Relaxed structures: amorphous Ni61La18Au11P10

A learned potential made each cell by melting and quenching, and DFT then relaxed it at 0 K.

A cell of the glass, with its volume free (Au11La17Ni60P10), relaxed in r2SCAN:
98
Lattice="11.5374 0 0 0 11.5374 0 0 0 11.5374" pbc="T T T"
Ni 10.095 7.543 0.04
Ni 5.638 9.41 0.085
Au 3.516 7.903 0.289
Ni 7.997 9.073 0.331
Ni 10.429 3.606 0.573
Ni 4.45 5.066 0.64
La 7.822 6.027 0.649
P 11.152 5.679 0.661
Ni 1.988 5.752 0.679
P 8.298 2.894 0.833
La 4.951 2.145 1.219
Ni 2.421 3.308 1.384
La 0.775 10.527 1.385
Au 3.758 10.683 1.43
Ni 10.104 1.48 1.663
P 9.795 8.752 1.698
Au 6.518 10.99 1.837
P 0.511 2.47 2.017
Ni 9.131 10.727 1.969
Ni 7.1 3.984 2.277
Ni 2.209 0.98 2.427
Ni 0.507 4.657 2.353
Ni 10.316 6.728 2.543
Ni 7.827 1.62 2.593
Au 1.363 7.465 2.585
Ni 5.459 5.461 2.823
La 5.317 8.223 2.76
Au 3.058 5.2 3.004
Ni 8.368 8.392 3.216
Ni 7.6 6.121 3.437
P 9.521 0.532 3.61
Ni 0.021 1.201 3.74
La 9.608 3.83 3.729
Ni 2.56 9.308 3.69
Ni 5.983 0.981 3.994
Ni 7.79 10.678 4.023
Ni 3.946 11.226 3.956
La 2.722 2.627 4.482
La 10.878 9.273 4.563
Ni 1.631 11.257 4.595
Ni 3.128 7.101 4.746
La 6.121 3.622 4.895
Ni 8.186 1.342 5.088
Ni 6.946 8.695 5.13
P 5.815 10.618 5.063
La 0.757 5.801 5.279
Au 9.153 6.846 5.276
Ni 4.322 9.068 5.336
Au 5.603 6.53 5.373
Ni 10.264 0.18 5.706
Ni 1.969 8.855 5.935
Ni 0.824 1.552 6.055
Ni 3.582 4.979 6.131
Ni 10.038 2.461 6.229
Ni 8.127 10.449 6.353
Ni 6.317 0.781 6.463
Ni 9.788 4.705 6.647
La 3.458 0.13 6.807
Ni 7.753 2.995 6.84
Ni 0.702 10.766 6.779
Ni 7.553 5.362 6.882
Ni 4.902 2.732 7.055
Ni 0.308 3.59 7.237
Ni 5.816 9.856 7.157
Ni 2.552 3.032 7.275
Ni 8.64 0.899 7.507
Ni 0.558 7.51 7.469
Au 7.356 7.827 7.502
La 4.129 7.417 7.864
Ni 9.571 6.655 7.989
Ni 1.967 5.412 8.065
P 1.733 9.377 8.098
Au 11.077 1.047 8.191
P 11.34 5.479 8.208
La 9.954 9.599 8.297
P 7.025 11.178 8.292
Ni 6.315 4.025 8.445
Ni 4.035 4.451 8.464
Ni 6.644 1.722 8.726
Ni 1.909 1.284 8.981
La 9.188 3.352 9.21
Ni 7.479 5.864 9.281
Ni 6.776 9.39 9.518
Au 4.287 2.049 9.639
Ni 0.826 10.694 9.648
Ni 8.548 7.825 9.873
La 3.945 10.569 9.976
Ni 10.213 5.644 10.131
P 5.48 5.147 10.161
Ni 3.379 5.913 10.193
La 1.486 3.666 10.265
La 0.913 7.598 10.283
Ni 5.816 7.33 10.516
Ni 6.679 3.299 10.806
Au 11.177 1.066 10.909
La 8.108 0.259 10.952
Ni 10.353 9.956 11.192
Ni 2.404 1.148 11.443

A cell of the glass, with its volume free (Au11La19Ni62P10), relaxed in r2SCAN:
102
Lattice="11.784 0 0 0 11.784 0 0 0 11.784" pbc="T T T"
Au 1.379 2.758 0.203
Ni 0.919 8.009 0.197
Ni 4.669 8.324 0.212
Au 3.828 3.975 0.319
Au 3.984 1.256 0.414
Ni 11.519 10.136 0.418
Ni 8.879 6.681 0.747
Ni 11.692 0.741 0.899
Ni 8.806 9.234 0.9
Ni 5.234 10.741 1.063
P 2.772 7.629 1.27
Ni 6.766 5.645 1.438
Ni 4.426 6.152 1.531
Ni 7.615 11.204 1.632
Ni 6.072 1.339 1.852
Ni 10.1 4.708 1.889
Ni 10.119 11.09 2.087
Ni 1.827 1.405 2.242
Ni 3.768 9.34 2.169
Ni 11.572 2.896 2.253
Ni 5.361 3.846 2.309
La 10.781 7.663 2.287
Ni 3.57 11.598 2.505
La 6.48 8.254 2.634
La 8.963 1.963 2.705
La 2.12 4.734 2.782
P 8.452 5.787 2.823
La 1.132 10.058 3.019
Ni 3.951 2.037 3.115
Ni 11.637 0.714 3.342
Ni 8.688 9.758 3.264
Ni 3.395 7.424 3.457
La 5.916 11.295 4.078
Au 6.23 2.473 4.262
Ni 1.123 2.683 4.256
Ni 2.312 0.601 4.414
Ni 8.65 7.494 4.417
Ni 3.489 9.964 4.47
La 5.885 5.45 4.61
Ni 10.587 9.32 4.642
Ni 9.673 11.551 4.555
Au 0.953 7.189 4.725
La 10.542 4.868 4.909
Ni 10.915 1.772 5.268
Au 3.554 3.191 5.346
P 4.378 8.092 5.294
Ni 3.159 6.055 5.432
Ni 8.364 9.711 5.536
Ni 0.129 11.265 5.486
Au 8.532 2.594 5.669
Ni 7.48 0.305 5.845
P 2.22 10.859 6.03
Ni 1.419 4.59 6.057
Ni 6.438 8.249 6.052
Ni 3.905 0.539 6.164
P 8.335 6.927 6.499
Ni 2.54 8.729 6.53
Ni 4.684 10.001 6.673
La 11.023 8.218 7.028
P 6.841 10.307 6.987
La 1.235 1.807 7.113
Ni 10.388 3.045 7.26
Ni 8.781 4.864 7.347
Ni 4.323 7.146 7.305
La 9.75 0.035 7.446
Ni 3.79 4.81 7.372
Ni 6.549 6.153 7.382
La 6.243 3.209 7.49
Ni 1.851 6.509 7.545
Ni 5.806 0.273 7.789
Ni 3.809 2.303 7.838
Ni 1.096 10.424 7.847
Ni 8.116 8.692 7.886
Au 11.465 5.156 8.014
Ni 1.929 3.958 8.507
P 1.907 8.465 8.664
Au 3.382 11.584 8.678
Ni 8.63 2.716 8.857
P 5.14 5.727 8.927
Ni 7.498 10.747 9.08
Ni 10.023 9.695 9.152
La 5.17 8.831 9.272
P 7.184 1.126 9.42
Ni 4.25 3.85 9.6
La 8.521 6.215 9.629
Ni 0.183 7.158 9.552
Au 0.391 0.288 9.815
Ni 5.008 1.494 9.79
Ni 2.609 2.051 9.948
Ni 0.395 9.434 10.006
La 10.935 3.161 10.247
Ni 8.23 8.895 10.331
La 2.429 6.013 10.393
Ni 5.407 5.884 11.051
Ni 10.41 8.219 11.145
La 9.416 11.601 11.177
Ni 6.49 0.215 11.296
La 2.515 10.526 11.437
La 6.739 3.258 11.596
Au 11.193 5.757 11.614
Ni 6.883 7.585 11.735
P 6.831 9.812 11.74

A cell of the glass, with its volume free (Au11La17Ni60P10), relaxed in r2SCAN:
98
Lattice="11.5446 0 0 0 11.5446 0 0 0 11.5446" pbc="T T T"
Ni 6.72 2.322 0.014
Ni 9.509 1.346 0.185
Ni 5.066 4.357 0.224
La 7.181 6.087 0.217
Ni 8.469 8.641 0.285
La 3.413 7.147 0.402
Ni 7.782 11.114 0.429
Ni 8.699 3.602 0.599
Ni 5.497 0.397 0.936
Ni 0.389 1.265 0.865
Ni 1.257 9.207 0.925
Au 5.979 9.242 1.003
Ni 3.027 1.088 1.05
Ni 0.771 6.873 1.245
La 2.081 3.709 1.322
Ni 3.552 10.235 1.25
Ni 10.57 5.109 1.388
Ni 4.766 2.521 1.699
Ni 10.687 8.609 1.824
P 1.592 11.173 1.793
Ni 6.737 3.796 1.939
Ni 7.832 1.513 1.977
Ni 9.139 6.982 2.172
Au 10.291 2.684 2.319
Ni 8.278 9.27 2.53
Ni 8.75 4.807 2.742
Au 4.583 4.974 2.756
Ni 6.622 11.014 2.781
La 10.197 11.254 2.761
Ni 4.178 0.374 3.024
Ni 2.048 5.9 3.061
Ni 1.796 1.014 3.44
Ni 11.338 6.573 3.41
Ni 5.925 1.875 3.578
La 6.76 7.309 3.644
Au 4.619 9.514 3.706
Ni 3.6 2.556 3.798
La 1.433 8.858 3.838
P 9.861 8.4 3.91
P 7.71 0.777 4.127
La 0.237 3.862 4.456
Au 3.805 7.013 4.543
La 7.465 3.778 4.632
Ni 9.334 6.334 4.605
Ni 9.534 1.77 4.805
Ni 7.91 10.221 4.791
Ni 3.101 4.531 4.945
Ni 5.812 11.5 5.095
Au 0.163 0.381 5.413
Ni 1.405 6.125 5.516
Ni 2.151 2.369 5.673
Ni 10.061 9.828 5.671
Ni 11.134 7.714 5.768
La 3.103 11.351 5.904
Ni 7.828 1.071 6.31
Au 8.253 7.998 6.296
Ni 2.395 8.04 6.51
Ni 8.16 5.469 6.583
La 4.915 2.875 6.717
Au 10.65 5.336 6.722
Ni 8.973 3.135 6.877
Ni 3.931 5.978 6.868
La 5.38 8.695 6.903
Ni 0.587 9.634 6.938
P 6.08 5.734 7.077
Ni 2.06 4.375 7.173
P 6.049 0.036 7.277
Ni 7.905 10.368 7.313
La 0.02 2.51 7.825
Au 10.314 11.345 7.846
Ni 9.767 8.87 8.084
P 2.556 9.462 8.127
Ni 7.002 4.02 8.179
Au 2.829 1.763 8.373
Ni 7.433 6.751 8.568
La 0.514 7.27 8.658
Ni 1.298 11.17 8.747
P 2.966 5.539 8.807
Ni 3.505 7.598 8.934
Ni 5.22 5.551 9.163
La 7.934 1.125 9.383
La 9.317 4.62 9.544
Ni 7.831 9.627 9.649
Ni 1.289 4.438 9.729
P 8.992 7.748 9.765
P 5.813 3.455 9.903
Ni 3.589 3.813 9.857
Ni 11.282 1.11 10.048
Au 5.748 8.14 10
La 4.456 10.974 9.965
Ni 2.197 9.183 10.282
Ni 1.876 2.172 10.656
La 10.618 10.146 10.784
Ni 4.422 1.937 10.878
Ni 1.704 11.301 11.099
Ni 11.121 3.277 11.245
P 0.201 5.499 11.185
Ni 10.245 7.051 11.384

A cell of the glass, with its volume free (Au11La19Ni62P10), relaxed in r2SCAN:
102
Lattice="11.7952 0 0 0 11.7952 0 0 0 11.7952" pbc="T T T"
La 8.915 11.776 0.068
Ni 0.714 3.331 0.178
La 3.134 1.293 0.294
Ni 5.893 0.15 0.358
Ni 10.309 2.631 0.595
Ni 10.558 7.053 0.594
Ni 11.279 9.469 0.574
La 7.973 5.882 0.93
Ni 6.687 2.507 1.028
Ni 7.31 9.622 1.004
Ni 0.581 5.543 1.13
P 9.29 8.766 1.309
Au 5.054 4.586 1.415
Ni 5.751 7.817 1.521
Ni 1.967 9.772 1.488
Ni 2.19 3.766 1.943
P 8.621 2.39 1.964
La 0.18 0.092 2.185
La 3.063 6.788 2.34
P 5.096 11.506 2.29
Ni 7.251 0.47 2.447
Ni 7.326 4.002 2.842
Ni 4.086 9.52 2.781
Ni 9.056 10.314 2.783
La 11.148 3.925 3.003
Ni 7.888 8.064 2.951
Ni 3.094 11.665 3.14
Ni 6.484 10.087 3.212
Ni 9.557 0.866 3.257
Ni 6.007 6.004 3.277
La 11.305 7.961 3.351
Ni 1.831 1.963 3.516
La 4.511 2.787 3.64
P 5.583 8.12 3.706
Ni 1.894 9.454 3.82
Au 8.906 5.817 3.909
Au 2.097 4.656 4.35
Ni 5.363 0.175 4.475
Ni 10.726 10.893 4.5
Ni 11.434 1.635 4.577
Ni 8.102 11.317 4.687
Ni 1.262 11.598 4.712
La 7.778 2.288 4.959
Ni 6.5 4.613 5.142
Ni 7.075 7.033 5.096
Ni 3.197 1.107 5.352
Au 1.813 7.241 5.37
Ni 6.321 9.21 5.494
Ni 1.273 2.686 5.847
Ni 0.52 9.527 5.833
Ni 9.798 0.802 5.893
La 3.607 9.987 5.96
P 10.869 3.13 6.129
P 6.488 11.287 6.159
Ni 4.703 3.001 6.253
Ni 0.249 4.978 6.32
La 9.257 9.312 6.294
La 4.636 6.201 6.393
Ni 2.655 4.304 6.886
La 9.09 5.7 6.988
Ni 11.617 7.385 6.958
Ni 4.942 0.663 7.154
Ni 6.771 7.668 7.248
Ni 8.148 0.096 7.327
La 0.438 0.309 7.254
Ni 2.836 1.988 7.501
Ni 9.268 2.568 7.451
Au 6.895 3.635 7.515
Ni 1.619 6.155 7.844
Ni 6.529 9.966 7.844
P 0.423 9.221 8.048
Ni 2.484 8.43 8.207
Ni 4.245 10.182 8.655
P 3.277 0.364 8.814
Ni 11.12 5.861 8.79
Ni 10.341 8.256 8.815
Ni 7.318 1.466 8.957
La 0.646 3.573 9.032
Ni 8.99 10.274 8.962
Au 9.925 0.788 9.072
La 4.4 3.421 9.096
Ni 5.393 8.153 9.133
Ni 7.945 8.212 9.075
Au 6.76 5.912 9.377
Au 3.559 6.436 9.397
Ni 1.946 10.486 9.363
Ni 5.193 0.4 9.762
Ni 11.287 10.279 9.856
La 8.835 3.534 10.194
Ni 9.304 6.531 10.162
Au 6.796 10.283 10.312
La 0.789 7.453 10.605
P 6.314 1.874 10.834
Ni 9.32 8.841 10.943
Au 0.091 1.04 10.963
Ni 6.046 4.075 10.992
Ni 10.863 4.972 11.179
Ni 6.878 7.843 11.168
Ni 5.021 6.438 11.431
P 1.149 10.546 11.401
Au 2.772 4.802 11.485
La 4.178 9.451 11.522

A cell of the glass, with its volume free (Au11La17Ni60P10), relaxed in r2SCAN:
98
Lattice="11.5739 0 0 0 11.5739 0 0 0 11.5739" pbc="T T T"
Ni 0.514 8.994 0.077
La 8.691 2.677 0.245
Au 3.609 1.274 0.278
La 2.466 7.157 0.427
Ni 1.834 10.97 0.47
Ni 10.414 5.295 0.644
Au 3.71 4.271 1.098
P 7.699 10.327 1.13
Au 1.123 2.003 1.176
La 10.629 11.4 1.176
P 9.094 6.769 1.415
Ni 6.647 8.488 1.403
Ni 4.985 6.614 1.661
Ni 11.085 7.674 1.715
Ni 5.499 2.023 1.845
Ni 6.172 4.396 1.882
La 4.536 10.428 2.05
Ni 10.603 3.156 2.109
Ni 8.568 4.614 2.062
Ni 7.492 0.611 2.157
Ni 1.644 9.124 2.202
Ni 8.912 8.799 2.357
Ni 7.238 6.529 2.458
Ni 1.654 11.458 2.778
Ni 3.296 1.73 2.852
La 0.956 4.724 2.875
Ni 11.2 9.714 3.128
Ni 7.187 2.694 3.334
Au 3.207 7.386 3.419
Ni 9.644 6.485 3.507
Ni 7.105 10.045 3.54
Ni 9.244 11.017 3.521
Ni 9.367 1.763 3.655
P 5.385 1.257 3.87
Ni 9.631 4.179 4.082
Ni 7.251 4.936 4.108
Ni 11.335 0.308 4.218
Au 0.464 7.457 4.162
P 1.656 1.545 4.306
La 4.638 4.227 4.303
Ni 11.42 2.681 4.438
Ni 7.431 0.569 4.628
La 5.973 7.847 4.616
Ni 5.289 10.907 5
Ni 3.653 1.334 5.249
La 2.198 9.963 5.198
La 9.724 8.97 5.353
Au 8.082 3.078 5.735
Ni 2.06 3.305 5.671
Au 2.176 5.918 5.67
Au 8.437 6.297 5.809
Ni 7.285 10.186 6.249
La 10.98 4.629 6.438
Ni 1.51 1.04 6.45
La 10.045 0.777 6.628
Ni 6.473 4.854 6.757
Ni 1.003 8.004 6.818
La 5.946 1.386 6.913
Ni 4.054 7.239 6.931
Ni 3.881 4.518 6.956
Ni 5.041 9.545 7.044
Ni 3.458 11.456 7.258
Ni 6.509 7.414 7.357
Ni 3.24 2.373 7.654
Ni 8.609 8.332 7.724
Ni 2.87 9.051 7.785
Ni 10.747 9.545 7.917
Ni 1.167 10.84 8.041
P 5.217 5.858 8.161
Ni 7.789 3.388 8.333
Au 10.829 6.98 8.286
P 6.715 9.377 8.431
Ni 8.588 10.597 8.381
Au 8.395 5.839 8.588
P 9.912 3.014 8.75
Ni 5.259 3.751 8.801
La 2.257 5.82 8.783
Ni 8.635 1.3 9.246
Ni 6.526 11.48 9.222
Ni 5.151 7.804 9.339
Ni 0.996 8.573 9.25
Ni 4.524 1.503 9.468
La 1.113 1.862 9.489
Ni 10.474 11.343 9.575
P 6.61 2.125 9.69
Ni 10.527 4.796 9.789
La 3.746 10.348 9.887
Ni 3.268 3.484 10.164
P 0.752 10.524 10.186
La 9.377 8.525 10.548
Ni 6.539 9.558 10.724
Ni 0.078 6.789 10.785
Ni 8.397 11.182 10.833
La 6.634 5.679 11.02
Ni 5.564 3.054 11.286
Au 1.059 4.402 11.314
Ni 6.217 0.636 11.515
P 5.053 8.142 11.528

A cell of the glass, with its volume free (Au11La19Ni62P10), relaxed in r2SCAN:
102
Lattice="11.7999 0 0 0 11.7999 0 0 0 11.7999" pbc="T T T"
Ni 8.975 10.34 0.029
Ni 4.12 10.989 0.007
La 10.382 6.161 0.116
Ni 1.127 4.243 0.227
Ni 2.386 9.161 0.235
Ni 1.821 2.054 0.261
Ni 3.632 3.684 0.326
La 6.418 8.301 0.349
La 6.856 0.506 0.384
Au 11.503 9.411 0.421
P 4.74 5.54 0.977
Ni 6.024 3.453 1.225
Ni 3.838 7.565 1.429
La 1.506 11.548 1.517
Ni 2.574 5.563 1.626
Ni 1.083 7.462 1.559
Au 9.298 8.417 1.729
Ni 11.646 2.783 1.845
P 3.777 9.702 1.85
Ni 3.972 1.818 1.948
La 8.753 3.798 2.181
Ni 10.078 10.907 2.162
Ni 2.066 3.338 2.324
Ni 0.377 5.234 2.273
Ni 5.228 11.248 2.301
Ni 7.638 10.327 2.419
P 10.589 1.136 2.701
Ni 4.271 4.244 2.702
Ni 5.494 6.399 2.847
Ni 6.188 1.676 3.049
Ni 5.375 8.882 3.015
Ni 8.486 0.741 3.095
Ni 7.512 7.97 3.405
Ni 6.374 3.969 3.688
Au 0.246 9.816 3.842
P 4.458 0.701 3.896
La 2.64 7.619 3.939
Ni 3.271 10.603 3.86
Ni 2.398 4.801 4.133
P 7.173 5.978 4.101
La 10.655 6.726 4.106
Ni 9.386 9.497 4.067
Ni 0.22 3.903 4.175
La 1.455 1.399 4.316
Ni 9.927 2.483 4.407
P 7.672 2.27 4.533
Ni 3.93 2.726 4.457
La 6.697 10.632 4.946
Ni 8.342 4.433 5.064
Ni 5.685 7.653 5.069
Ni 5.962 1.573 5.703
La 10.252 11.706 5.735
Ni 10.494 4.53 5.839
Ni 8.066 6.966 5.767
Ni 1.693 10.774 5.774
Ni 3.694 0.28 5.891
La 4.947 4.942 5.89
Ni 0.942 5.507 5.98
Ni 11.589 2.482 6.124
Ni 2.069 3.438 6.071
P 9.338 8.708 6.105
Au 4.062 9.468 6.189
Ni 4.014 2.413 6.92
Au 2.953 6.922 6.992
Ni 1.71 1.196 7.205
La 0.562 9.024 7.181
Ni 7.6 0.079 7.444
La 8.404 2.886 7.377
Ni 0.11 4.001 7.847
Ni 9.171 10.039 7.791
La 9.902 6.199 7.923
La 6.721 8.399 7.852
Ni 2.565 10.83 8.079
P 11.364 1.848 8.17
Ni 0.902 6.225 8.207
La 5.037 0.339 8.563
Ni 9.678 0.458 8.624
Au 5.758 3.499 8.596
Ni 3.978 8.629 8.617
Ni 0.326 11.744 8.731
Au 4.913 6.18 8.902
La 2.736 3.5 9.122
Ni 10.145 3.296 9.404
Ni 7.552 1.419 9.533
Ni 7.929 10.856 9.691
Ni 10.498 10.27 9.799
Au 11.667 7.842 9.875
Ni 0.14 4.972 10.023
Au 7.567 6.024 10.03
Ni 5.641 9.942 10.046
Ni 0.567 2.477 10.08
Au 8.805 8.418 10.074
P 3.293 9.994 10.08
Ni 1.122 10.051 10.13
Ni 2.303 0.382 10.262
La 2.571 6.773 10.74
Ni 5.501 2.452 10.871
Au 8.046 3.45 11.027
Ni 5.58 4.815 10.975
La 10.455 0.867 11.294
P 3.807 1.345 11.547
Ni 10.648 3.627 11.654
